Relaxed surfaces of Ba6PtCu (Amm2)

Miller indices refer to the conventional cell with roughly a = 11.7 Å, b = 4.4 Å, c = 14.4 Å. A slab's termination, or an adsorbate's site, needn't be the most stable one. Unless it was free, the lattice is the bulk crystal's, which may come from another functional.

A (001) slab (12 Ba, 2 Cu and 2 Pt atoms), relaxed in r2SCAN with the first 6 atoms held:
16
Lattice="4.3481 0 0 0 11.5267 0 0 0 27.7689" pbc="T T F"
Ba 0 3.747 11.797
Ba 0 7.78 11.797
Ba 2.174 0 12.383
Ba 2.174 5.763 15.386
Ba 0 1.92 16.136
Ba 0 9.606 16.136
Ba 0 5.763 7.973
Ba 2.174 1.922 8.686
Ba 2.174 9.605 8.686
Pt 0 0 10.15
Cu 2.174 5.763 10.268
Pt 2.174 0 17.688
Cu 0 5.763 17.758
Ba 2.174 3.741 19.228
Ba 2.174 7.785 19.228
Ba 0 0 19.85
